Relaxed crystal structures

CuMgO2 (Cmme), relaxed in r2SCAN+U:
{"group": "Cmme", "cell": {"a": 6.068, "b": 8.16, "c": 3.052}, "sites": [["Cu", "4e", 0.25, 0.25, 0], ["Mg", "4d", 0, 0, 0.5], ["O", "4a", 0.25, 0, 0], ["O", "4g", 0, 0.25, 0.4029]]}

Na2Ta4O11 (R-3c), relaxed in r2SCAN+U:
{"group": "R-3c", "cell": {"a": 6.212, "c": 36.683}, "sites": [["Na", "12c", 0, 0, 0.1656], ["Ta", "18e", 0.3633, 0, 0.25], ["Ta", "6b", 0, 0, 0], ["O", "36f", 0.421, 0.0558, 0.3027], ["O", "18e", 0.752, 0, 0.25], ["O", "12c", 0, 0, 0.0939]]}

CuNb2O6 (P222), relaxed in r2SCAN+U:
{"group": "P222", "cell": {"a": 7.524, "b": 7.549, "c": 7.554}, "sites": [["Cu", "1a", 0, 0, 0], ["Cu", "1b", 0.5, 0, 0], ["Cu", "1d", 0, 0, 0.5], ["Cu", "1e", 0.5, 0.5, 0], ["Nb", "4u", 0.2721, 0.239, 0.2679], ["Nb", "4u", 0.7673, 0.7281, 0.7601], ["O", "4u", 0.0008, 0.1876, 0.1807], ["O", "4u", 0.5061, 0.2882, 0.312], ["O", "4u", 0.313, 0.0012, 0.1826], ["O", "4u", 0.1931, 0.4944, 0.2916], ["O", "4u", 0.3147, 0.3168, 0.0009], ["O", "4u", 0.1879, 0.18, 0.5029]]}

Cu3Ta4O12 (Im-3), relaxed in r2SCAN+U:
{"group": "Im-3", "cell": {"a": 7.571}, "sites": [["Cu", "6b", 0, 0.5, 0.5], ["Ta", "8c", 0.25, 0.25, 0.25], ["O", "24g", 0, 0.1897, 0.3037]]}

CuTa2O6 (P21/c), relaxed in r2SCAN+U:
{"group": "P2_1/n", "cell": {"a": 4.733, "b": 4.746, "c": 9.167, "beta": 91.54}, "sites": [["Cu", "2a", 0, 0, 0], ["Ta", "4e", 0.0004, 0.0279, 0.3323], ["O", "4e", 0.3119, 0.3094, 0.0015], ["O", "4e", 0.3042, 0.32, 0.3305], ["O", "4e", 0.7069, 0.7329, 0.3159]]}

CuTa2O6 (Pbcn), relaxed in r2SCAN:
{"group": "Pbcn", "cell": {"a": 4.629, "b": 16.823, "c": 5.174}, "sites": [["Cu", "4c", 0, 0.3885, 0.25], ["Ta", "4c", 0, 0.0524, 0.25], ["Ta", "4c", 0, 0.7189, 0.25], ["O", "8d", 0.2611, 0.1305, 0.3863], ["O", "8d", 0.2751, 0.462, 0.4258], ["O", "8d", 0.2727, 0.7916, 0.4187]]}

CuTa2O6 (P21/c), relaxed in r2SCAN:
{"group": "P2_1/c", "cell": {"a": 5.009, "b": 14.223, "c": 5.788, "beta": 92.08}, "sites": [["Cu", "4e", 0.2516, 0.0033, 0.1495], ["Ta", "4e", 0.228, 0.6597, 0.2071], ["Ta", "4e", 0.279, 0.1615, 0.643], ["O", "4e", 0.0476, 0.5992, 0.9363], ["O", "4e", 0.0725, 0.578, 0.4102], ["O", "4e", 0.1025, 0.2461, 0.3393], ["O", "4e", 0.3961, 0.7446, 0.9167], ["O", "4e", 0.4398, 0.0979, 0.3551], ["O", "4e", 0.4443, 0.0788, 0.8392]]}

Cu4MgTa3O12 (R3), relaxed in r2SCAN+U:
{"group": "R3", "cell": {"a": 10.68, "c": 6.566}, "sites": [["Cu", "3a", 0, 0, 0.095], ["Cu", "9b", 0.1646, 0.3294, 0.3206], ["Mg", "3a", 0, 0, 0.5045], ["Ta", "9b", 0.8311, 0.6603, 0.1569], ["O", "9b", 0.1686, 0.1488, 0.3049], ["O", "9b", 0.8259, 0.8423, 0.6643], ["O", "9b", 0.0427, 0.2621, 0.0726], ["O", "9b", 0.956, 0.7318, 0.8995]]}

CuTa2O6 (P21/c), relaxed in r2SCAN+U:
{"group": "P2_1/n", "cell": {"a": 17.103, "b": 5.081, "c": 4.669, "beta": 87.19}, "sites": [["Cu", "4e", 0.3895, 0.2355, 0.0032], ["Ta", "4e", 0.0531, 0.2443, 0.0194], ["Ta", "4e", 0.7177, 0.2757, 0.004], ["O", "4e", 0.1299, 0.3853, 0.2728], ["O", "4e", 0.1265, 0.083, 0.7341], ["O", "4e", 0.4666, 0.4248, 0.2796], ["O", "4e", 0.4612, 0.0729, 0.7231], ["O", "4e", 0.785, 0.4626, 0.252], ["O", "4e", 0.794, 0.11, 0.7289]]}

CuNb2O6 (I222), relaxed in r2SCAN:
{"group": "I222", "cell": {"a": 7.555, "b": 7.514, "c": 7.526}, "sites": [["Cu", "2c", 0, 0, 0.5], ["Cu", "2b", 0.5, 0, 0], ["Nb", "8k", 0.2734, 0.2471, 0.2712], ["O", "8k", 0.0043, 0.1766, 0.31], ["O", "8k", 0.3162, -0.0013, 0.1852], ["O", "8k", 0.1923, 0.2959, 0.005]]}

CuNb2O6 (I222), relaxed in r2SCAN+U:
{"group": "I222", "cell": {"a": 7.559, "b": 7.511, "c": 7.54}, "sites": [["Cu", "2c", 0, 0, 0.5], ["Cu", "2b", 0.5, 0, 0], ["Nb", "8k", 0.2732, 0.2478, 0.2718], ["O", "8k", 0.0043, 0.1776, 0.3095], ["O", "8k", 0.3152, -0.0011, 0.1854], ["O", "8k", 0.1933, 0.2964, 0.0049]]}
